Relaxed point defects in C36Si35Ge (P3m1)

Each is one defect in a periodic cell, named by the atoms that it adds and removes. Nearby atoms may have rearranged, and its site needn't be the most stable one. Unless it was free, the lattice is the bulk crystal's, which may come from another functional.

One Si vacancy (C324Ge9Si314), relaxed in r2SCAN:
647
Lattice="-4.622 8.0056 0 -4.622 -8.0056 0 0 0 91.0737" pbc="T T T"
C -7.699 -2.666 0.036
C -4.622 -2.67 0.032
C -1.545 -2.666 0.036
C -6.164 0.001 0.032
C -3.08 0.001 0.032
C -7.666 2.69 0.01
C -4.622 2.663 0.036
C -1.577 2.69 0.01
C -4.622 7.963 0.01
Si -6.166 -3.573 0.634
Si -3.078 -3.573 0.634
Si -7.718 -0.884 0.634
Si -4.622 -0.889 0.643
Si -1.526 -0.884 0.634
Si -6.174 1.789 0.634
Si -3.07 1.789 0.634
Si -4.622 4.448 0.639
Ge -4.622 -6.226 0.953
Ge -6.157 -3.607 3.053
Ge -3.087 -3.607 3.053
Ge -7.743 -0.86 3.053
Ge -4.622 -0.889 3.059
Ge -1.501 -0.86 3.053
Ge -6.208 1.799 3.053
Ge -3.036 1.799 3.053
Ge -4.622 4.448 3.056
C -6.161 -1.778 3.842
C -3.083 -1.778 3.842
C -4.622 0.888 3.842
C -6.156 3.562 3.84
C -3.088 3.562 3.84
C -4.622 6.219 3.84
C -4.622 -4.307 3.941
C -7.582 0.819 3.941
C -1.662 0.819 3.941
C -4.622 -4.461 5.408
C -6.168 -1.782 5.405
C -3.076 -1.782 5.405
C -7.715 0.896 5.408
C -4.622 0.896 5.405
C -1.529 0.896 5.408
C -6.158 3.561 5.423
C -3.086 3.561 5.423
C -4.622 6.222 5.423
Si -4.622 -2.651 6.081
Si -6.147 -0.009 6.081
Si -3.096 -0.009 6.081
Si -7.69 2.677 6.07
Si -4.622 2.675 6.071
Si -1.554 2.677 6.07
Si -6.157 5.334 6.071
Si -3.087 5.334 6.071
Si -4.622 7.99 6.07
C -3.08 -5.336 7.963
C -7.702 -2.668 7.966
C -4.622 -2.662 7.968
C -1.542 -2.668 7.966
C -6.157 -0.003 7.968
C -3.087 -0.003 7.968
C 0 -0.001 7.963
C -4.622 2.667 7.966
C -1.542 2.669 7.963
Si -4.622 -4.448 8.592
Si -6.163 -1.779 8.601
Si -3.081 -1.779 8.601
Si -7.704 0.89 8.592
Si -4.622 0.89 8.601
Si -1.54 0.89 8.592
Si -6.162 3.559 8.595
Si -3.082 3.559 8.595
Si -4.622 6.226 8.595
C -4.622 -4.447 10.487
C -6.164 -1.78 10.493
C -3.08 -1.78 10.493
C -7.703 0.89 10.487
C -4.622 0.891 10.493
C -1.541 0.89 10.487
C -6.162 3.558 10.49
C -3.082 3.558 10.49
C -4.622 6.226 10.49
Si -3.081 -5.337 11.118
Si -4.622 -2.669 11.12
Si -6.163 0 11.12
Si -3.081 0 11.12
Si 0 0 11.118
Si -4.622 2.67 11.121
Si -1.541 2.669 11.118
Si -6.162 5.337 11.121
Si -3.082 5.337 11.121
C -3.081 -5.337 13.013
C -4.622 -2.669 13.014
C -1.54 -2.669 13.015
C -6.163 0 13.014
C -3.081 0 13.014
C 0 0 13.013
C -4.622 2.669 13.015
C -1.54 2.669 13.013
C -3.082 5.337 13.015
Si -4.622 -4.448 13.638
Si -6.163 -1.779 13.638
Si -3.081 -1.779 13.638
Si -7.704 0.89 13.638
Si -4.622 0.89 13.638
Si -1.54 0.89 13.638
Si -6.163 3.558 13.638
Si -3.081 3.558 13.638
Si -4.622 6.227 13.638
C -4.622 -4.448 15.527
C -6.163 -1.779 15.527
C -3.081 -1.779 15.527
C -7.703 0.89 15.527
C -4.622 0.89 15.527
C -1.54 0.89 15.527
C -6.163 3.558 15.527
C -3.081 3.558 15.527
C -4.622 6.227 15.527
Si -4.622 -6.226 16.158
Si -6.163 -3.558 16.158
Si -3.081 -3.558 16.158
Si -7.703 -0.889 16.158
Si -4.622 -0.889 16.158
Si -1.541 -0.889 16.158
Si -6.163 1.779 16.158
Si -3.081 1.779 16.158
Si -4.622 4.448 16.157
C -4.622 -6.226 18.052
C -6.163 -3.558 18.052
C -3.081 -3.558 18.052
C -7.703 -0.889 18.052
C -4.622 -0.889 18.052
C -1.541 -0.889 18.052
C -6.163 1.779 18.052
C -3.081 1.779 18.052
C -4.622 4.448 18.052
Si -4.622 -4.447 18.681
Si -6.163 -1.779 18.681
Si -3.081 -1.779 18.681
Si -7.703 0.89 18.681
Si -4.622 0.89 18.681
Si -1.541 0.89 18.681
Si -6.163 3.558 18.681
Si -3.081 3.558 18.681
Si -4.622 6.227 18.681
C -4.622 -4.447 20.575
C -6.163 -1.779 20.575
C -3.081 -1.779 20.575
C -7.703 0.89 20.575
C -4.622 0.89 20.575
C -1.541 0.89 20.575
C -6.163 3.558 20.575
C -3.081 3.558 20.575
C -4.622 6.227 20.575
Si -4.622 -6.226 21.199
Si -6.163 -3.558 21.199
Si -3.081 -3.558 21.199
Si -7.703 -0.889 21.199
Si -4.622 -0.889 21.199
Si -1.541 -0.889 21.199
Si -6.163 1.779 21.199
Si -3.081 1.779 21.199
Si -4.622 4.448 21.199
C -4.622 -6.226 23.087
C -6.163 -3.558 23.087
C -3.081 -3.558 23.087
C -7.703 -0.889 23.087
C -4.622 -0.889 23.087
C -1.541 -0.889 23.087
C -6.163 1.779 23.087
C -3.081 1.779 23.087
C -4.622 4.448 23.087
Si -3.081 -5.337 23.718
Si -4.622 -2.668 23.718
Si -1.541 -2.668 23.718
Si -6.163 0 23.718
Si -3.081 0 23.718
Si 0 0 23.718
Si -4.622 2.669 23.718
Si -1.541 2.669 23.718
Si -3.081 5.337 23.718
C -3.081 -5.337 25.613
C -4.622 -2.668 25.613
C -1.541 -2.668 25.613
C -6.163 0 25.613
C -3.081 0 25.613
C 0 0 25.613
C -4.622 2.669 25.613
C -1.541 2.669 25.613
C -3.081 5.337 25.613
Si -4.622 -6.226 26.236
Si -6.163 -3.558 26.236
Si -3.081 -3.558 26.236
Si -7.703 -0.889 26.236
Si -4.622 -0.889 26.236
Si -1.541 -0.889 26.236
Si -6.163 1.779 26.236
Si -3.081 1.779 26.236
Si -4.622 4.448 26.236
C -4.622 -6.226 28.124
C -6.163 -3.558 28.124
C -3.081 -3.558 28.124
C -7.703 -0.889 28.124
C -4.622 -0.889 28.124
C -1.541 -0.889 28.124
C -6.163 1.779 28.124
C -3.081 1.779 28.124
C -4.622 4.448 28.124
Si -4.622 -4.447 28.755
Si -6.163 -1.779 28.755
Si -3.081 -1.779 28.755
Si -7.703 0.89 28.755
Si -4.622 0.89 28.755
Si -1.541 0.89 28.755
Si -6.163 3.558 28.755
Si -3.081 3.558 28.755
Si -4.622 6.227 28.755
C -4.622 -4.447 30.65
C -6.163 -1.779 30.65
C -3.081 -1.779 30.65
C -7.703 0.89 30.65
C -4.622 0.89 30.65
C -1.541 0.89 30.65
C -6.163 3.558 30.65
C -3.081 3.558 30.65
C -4.622 6.227 30.65
Si -4.622 -6.226 31.273
Si -6.163 -3.558 31.273
Si -3.081 -3.558 31.273
Si -7.703 -0.889 31.273
Si -4.622 -0.889 31.273
Si -1.541 -0.889 31.273
Si -6.163 1.779 31.273
Si -3.081 1.779 31.273
Si -4.622 4.448 31.273
C -4.622 -6.226 33.161
C -6.163 -3.558 33.161
C -3.081 -3.558 33.161
C -7.703 -0.889 33.161
C -4.622 -0.889 33.161
C -1.541 -0.889 33.161
C -6.163 1.779 33.161
C -3.081 1.779 33.161
C -4.622 4.448 33.161
Si -3.081 -5.337 33.792
Si -4.622 -2.668 33.792
Si -1.541 -2.668 33.792
Si -6.163 0 33.792
Si -3.081 0 33.792
Si 0 0 33.792
Si -4.622 2.669 33.792
Si -1.541 2.669 33.792
Si -3.081 5.337 33.792
C -3.081 -5.337 35.686
C -4.622 -2.668 35.686
C -1.541 -2.668 35.686
C -6.163 0 35.686
C -3.081 0 35.686
C 0 0 35.686
C -4.622 2.669 35.686
C -1.541 2.669 35.686
C -3.081 5.337 35.686
Si -4.622 -6.226 36.31
Si -6.163 -3.558 36.31
Si -3.081 -3.558 36.31
Si -7.703 -0.889 36.31
Si -4.622 -0.889 36.31
Si -1.541 -0.889 36.31
Si -6.163 1.779 36.31
Si -3.081 1.779 36.31
Si -4.622 4.448 36.31
C -4.622 -6.226 38.198
C -6.163 -3.558 38.198
C -3.081 -3.558 38.198
C -7.703 -0.889 38.198
C -4.622 -0.889 38.198
C -1.541 -0.889 38.198
C -6.163 1.779 38.198
C -3.081 1.779 38.198
C -4.622 4.448 38.198
Si -4.622 -4.447 38.828
Si -6.163 -1.779 38.828
Si -3.081 -1.779 38.828
Si -7.703 0.89 38.828
Si -4.622 0.89 38.828
Si -1.541 0.89 38.828
Si -6.163 3.558 38.828
Si -3.081 3.558 38.828
Si -4.622 6.227 38.828
C -4.622 -4.447 40.723
C -6.163 -1.779 40.723
C -3.081 -1.779 40.723
C -7.703 0.89 40.723
C -4.622 0.89 40.723
C -1.541 0.89 40.723
C -6.163 3.558 40.723
C -3.081 3.558 40.723
C -4.622 6.227 40.723
Si -4.622 -6.226 41.346
Si -6.163 -3.558 41.346
Si -3.081 -3.558 41.346
Si -7.703 -0.889 41.346
Si -4.622 -0.889 41.346
Si -1.541 -0.889 41.346
Si -6.163 1.779 41.346
Si -3.081 1.779 41.346
Si -4.622 4.448 41.346
C -4.622 -6.226 43.235
C -6.163 -3.558 43.235
C -3.081 -3.558 43.235
C -7.703 -0.889 43.235
C -4.622 -0.889 43.235
C -1.541 -0.889 43.235
C -6.163 1.779 43.235
C -3.081 1.779 43.235
C -4.622 4.448 43.235
Si -3.081 -5.337 43.865
Si -4.622 -2.668 43.865
Si -1.541 -2.668 43.865
Si -6.163 0 43.865
Si -3.081 0 43.865
Si 0 0 43.865
Si -4.622 2.669 43.865
Si -1.541 2.669 43.865
Si -3.081 5.337 43.865
C -3.081 -5.337 45.76
C -4.622 -2.668 45.76
C -1.541 -2.668 45.76
C -6.163 0 45.76
C -3.081 0 45.76
C 0 0 45.76
C -4.622 2.669 45.76
C -1.541 2.669 45.76
C -3.081 5.337 45.76
Si -4.622 -6.226 46.383
Si -6.163 -3.558 46.383
Si -3.081 -3.558 46.383
Si -7.703 -0.889 46.383
Si -4.622 -0.889 46.383
Si -1.541 -0.889 46.383
Si -6.163 1.779 46.383
Si -3.081 1.779 46.383
Si -4.622 4.448 46.383
C -4.622 -6.226 48.271
C -6.163 -3.558 48.271
C -3.081 -3.558 48.271
C -7.703 -0.889 48.271
C -4.622 -0.889 48.271
C -1.541 -0.889 48.271
C -6.163 1.779 48.271
C -3.081 1.779 48.271
C -4.622 4.448 48.271
Si -4.622 -4.447 48.902
Si -6.163 -1.779 48.902
Si -3.081 -1.779 48.902
Si -7.703 0.89 48.902
Si -4.622 0.89 48.902
Si -1.541 0.89 48.902
Si -6.163 3.558 48.902
Si -3.081 3.558 48.902
Si -4.622 6.227 48.902
C -4.622 -4.447 50.796
C -6.163 -1.779 50.796
C -3.081 -1.779 50.796
C -7.703 0.89 50.796
C -4.622 0.89 50.796
C -1.541 0.89 50.796
C -6.163 3.558 50.796
C -3.081 3.558 50.796
C -4.622 6.227 50.796
Si -4.622 -6.226 51.419
Si -6.163 -3.558 51.419
Si -3.081 -3.558 51.419
Si -7.703 -0.889 51.419
Si -4.622 -0.889 51.419
Si -1.541 -0.889 51.419
Si -6.163 1.779 51.419
Si -3.081 1.779 51.419
Si -4.622 4.448 51.419
C -4.622 -6.226 53.308
C -6.163 -3.558 53.308
C -3.081 -3.558 53.308
C -7.703 -0.889 53.308
C -4.622 -0.889 53.308
C -1.541 -0.889 53.308
C -6.163 1.779 53.308
C -3.081 1.779 53.308
C -4.622 4.448 53.308
Si -3.081 -5.337 53.938
Si -4.622 -2.668 53.938
Si -1.541 -2.668 53.938
Si -6.163 0 53.938
Si -3.081 0 53.938
Si 0 0 53.938
Si -4.622 2.669 53.938
Si -1.541 2.669 53.938
Si -3.081 5.337 53.938
C -3.081 -5.337 55.833
C -4.622 -2.668 55.833
C -1.541 -2.668 55.833
C -6.163 0 55.833
C -3.081 0 55.833
C 0 0 55.833
C -4.622 2.669 55.833
C -1.541 2.669 55.833
C -3.081 5.337 55.833
Si -4.622 -6.226 56.456
Si -6.163 -3.558 56.456
Si -3.081 -3.558 56.456
Si -7.703 -0.889 56.456
Si -4.622 -0.889 56.456
Si -1.541 -0.889 56.456
Si -6.163 1.779 56.456
Si -3.081 1.779 56.456
Si -4.622 4.448 56.456
C -4.622 -6.226 58.344
C -6.163 -3.558 58.344
C -3.081 -3.558 58.344
C -7.703 -0.889 58.344
C -4.622 -0.889 58.344
C -1.541 -0.889 58.344
C -6.163 1.779 58.344
C -3.081 1.779 58.344
C -4.622 4.448 58.344
Si -4.622 -4.447 58.974
Si -6.163 -1.779 58.974
Si -3.081 -1.779 58.974
Si -7.703 0.89 58.974
Si -4.622 0.89 58.974
Si -1.541 0.89 58.974
Si -6.163 3.558 58.974
Si -3.081 3.558 58.974
Si -4.622 6.227 58.974
C -4.622 -4.447 60.869
C -6.163 -1.779 60.869
C -3.081 -1.779 60.869
C -7.703 0.89 60.869
C -4.622 0.89 60.869
C -1.541 0.89 60.869
C -6.163 3.558 60.869
C -3.081 3.558 60.869
C -4.622 6.227 60.869
Si -4.622 -6.226 61.492
Si -6.163 -3.558 61.492
Si -3.081 -3.558 61.492
Si -7.703 -0.889 61.492
Si -4.622 -0.889 61.492
Si -1.541 -0.889 61.492
Si -6.163 1.779 61.492
Si -3.081 1.779 61.492
Si -4.622 4.448 61.492
C -4.622 -6.226 63.38
C -6.163 -3.558 63.38
C -3.081 -3.558 63.38
C -7.703 -0.889 63.38
C -4.622 -0.889 63.38
C -1.541 -0.889 63.38
C -6.163 1.779 63.38
C -3.081 1.779 63.38
C -4.622 4.448 63.38
Si -3.081 -5.337 64.01
Si -4.622 -2.668 64.01
Si -1.541 -2.668 64.01
Si -6.163 0 64.01
Si -3.081 0 64.01
Si 0 0 64.01
Si -4.622 2.669 64.01
Si -1.541 2.669 64.01
Si -3.081 5.337 64.01
C -3.081 -5.337 65.905
C -4.622 -2.668 65.905
C -1.541 -2.668 65.905
C -6.163 0 65.905
C -3.081 0 65.905
C 0 0 65.905
C -4.622 2.669 65.905
C -1.541 2.669 65.905
C -3.081 5.337 65.905
Si -4.622 -6.226 66.528
Si -6.163 -3.558 66.528
Si -3.081 -3.558 66.528
Si -7.703 -0.889 66.528
Si -4.622 -0.889 66.528
Si -1.541 -0.889 66.528
Si -6.163 1.779 66.528
Si -3.081 1.779 66.528
Si -4.622 4.448 66.528
C -4.622 -6.226 68.416
C -6.163 -3.558 68.416
C -3.081 -3.558 68.416
C -7.703 -0.889 68.416
C -4.622 -0.889 68.416
C -1.541 -0.889 68.416
C -6.163 1.779 68.416
C -3.081 1.779 68.416
C -4.622 4.448 68.416
Si -4.622 -4.447 69.047
Si -6.163 -1.779 69.047
Si -3.081 -1.779 69.047
Si -7.703 0.89 69.047
Si -4.622 0.89 69.047
Si -1.541 0.89 69.047
Si -6.163 3.558 69.047
Si -3.081 3.558 69.047
Si -4.622 6.227 69.047
C -4.622 -4.447 70.941
C -6.163 -1.779 70.941
C -3.081 -1.779 70.941
C -7.703 0.89 70.941
C -4.622 0.89 70.941
C -1.541 0.89 70.941
C -6.163 3.558 70.941
C -3.081 3.558 70.941
C -4.622 6.227 70.941
Si -4.622 -6.226 71.564
Si -6.163 -3.558 71.564
Si -3.081 -3.558 71.564
Si -7.703 -0.889 71.564
Si -4.622 -0.889 71.564
Si -1.541 -0.889 71.564
Si -6.163 1.779 71.564
Si -3.081 1.779 71.564
Si -4.622 4.448 71.564
C -4.622 -6.226 73.452
C -6.163 -3.558 73.452
C -3.081 -3.558 73.452
C -7.703 -0.889 73.452
C -4.622 -0.889 73.452
C -1.541 -0.889 73.452
C -6.163 1.779 73.452
C -3.081 1.779 73.452
C -4.622 4.448 73.452
Si -3.081 -5.337 74.083
Si -4.622 -2.668 74.083
Si -1.541 -2.668 74.083
Si -6.163 0 74.083
Si -3.081 0 74.083
Si 0 0 74.083
Si -4.622 2.669 74.083
Si -1.541 2.669 74.083
Si -3.081 5.337 74.083
C -3.081 -5.337 75.977
C -4.622 -2.668 75.977
C -1.541 -2.668 75.977
C -6.163 0 75.977
C -3.081 0 75.977
C 0 0 75.977
C -4.622 2.669 75.977
C -1.541 2.669 75.977
C -3.081 5.337 75.977
Si -4.622 -6.226 76.6
Si -6.163 -3.558 76.6
Si -3.081 -3.558 76.6
Si -7.703 -0.889 76.6
Si -4.622 -0.889 76.6
Si -1.541 -0.889 76.6
Si -6.163 1.779 76.6
Si -3.081 1.779 76.6
Si -4.622 4.448 76.6
C -4.622 -6.226 78.489
C -6.163 -3.558 78.489
C -3.081 -3.558 78.489
C -7.703 -0.889 78.489
C -4.622 -0.889 78.489
C -1.541 -0.889 78.489
C -6.163 1.779 78.489
C -3.081 1.779 78.489
C -4.622 4.448 78.489
Si -4.622 -4.447 79.119
Si -6.163 -1.779 79.119
Si -3.081 -1.779 79.119
Si -7.703 0.89 79.119
Si -4.622 0.89 79.119
Si -1.541 0.89 79.119
Si -6.163 3.558 79.119
Si -3.081 3.558 79.119
Si -4.622 6.227 79.119
C -4.622 -4.447 81.014
C -6.163 -1.779 81.014
C -3.081 -1.779 81.014
C -7.703 0.89 81.014
C -4.622 0.89 81.014
C -1.541 0.89 81.014
C -6.163 3.558 81.014
C -3.081 3.558 81.014
C -4.622 6.227 81.014
Si -4.622 -6.226 81.637
Si -6.163 -3.558 81.637
Si -3.081 -3.558 81.637
Si -7.703 -0.889 81.637
Si -4.622 -0.889 81.636
Si -1.541 -0.889 81.637
Si -6.163 1.779 81.637
Si -3.081 1.779 81.637
Si -4.622 4.448 81.637
C -4.622 -6.226 83.526
C -6.163 -3.558 83.526
C -3.081 -3.558 83.526
C -7.703 -0.89 83.526
C -4.622 -0.889 83.525
C -1.541 -0.89 83.526
C -6.163 1.779 83.526
C -3.081 1.779 83.526
C -4.622 4.448 83.526
Si -3.081 -5.337 84.157
Si -4.622 -2.668 84.155
Si -1.54 -2.669 84.157
Si -6.162 0 84.155
Si -3.082 0 84.155
Si 0 0 84.157
Si -4.622 2.669 84.157
Si -1.54 2.669 84.157
Si -3.082 5.337 84.157
C -4.622 -2.668 86.049
C -6.162 0 86.049
C -3.082 0 86.049
C -3.081 -5.337 86.051
C -1.54 -2.669 86.052
C 0 0 86.051
C -4.622 2.669 86.052
C -1.541 2.669 86.051
C -3.082 5.337 86.052
Si -4.622 -6.226 86.684
Si -6.162 -3.558 86.679
Si -3.082 -3.558 86.679
Si -7.703 -0.889 86.679
Si -4.622 -0.889 86.678
Si -1.541 -0.889 86.679
Si -6.163 1.779 86.679
Si -3.081 1.779 86.679
Si -4.622 4.448 86.681
C -4.622 -6.226 88.575
C -6.161 -3.557 88.573
C -3.082 -3.557 88.573
C -7.702 -0.889 88.573
C -4.622 -0.889 88.577
C -1.542 -0.889 88.573
C -6.163 1.778 88.573
C -3.081 1.778 88.573
C -4.622 4.448 88.581
Si -4.622 -8 89.214
Si -6.158 -5.34 89.214
Si -3.086 -5.34 89.214
Si -7.7 -2.667 89.202
Si -4.622 -2.671 89.197
Si -1.544 -2.667 89.202
Si -6.165 0.001 89.197
Si -3.079 0.001 89.197
Si -4.622 2.665 89.202
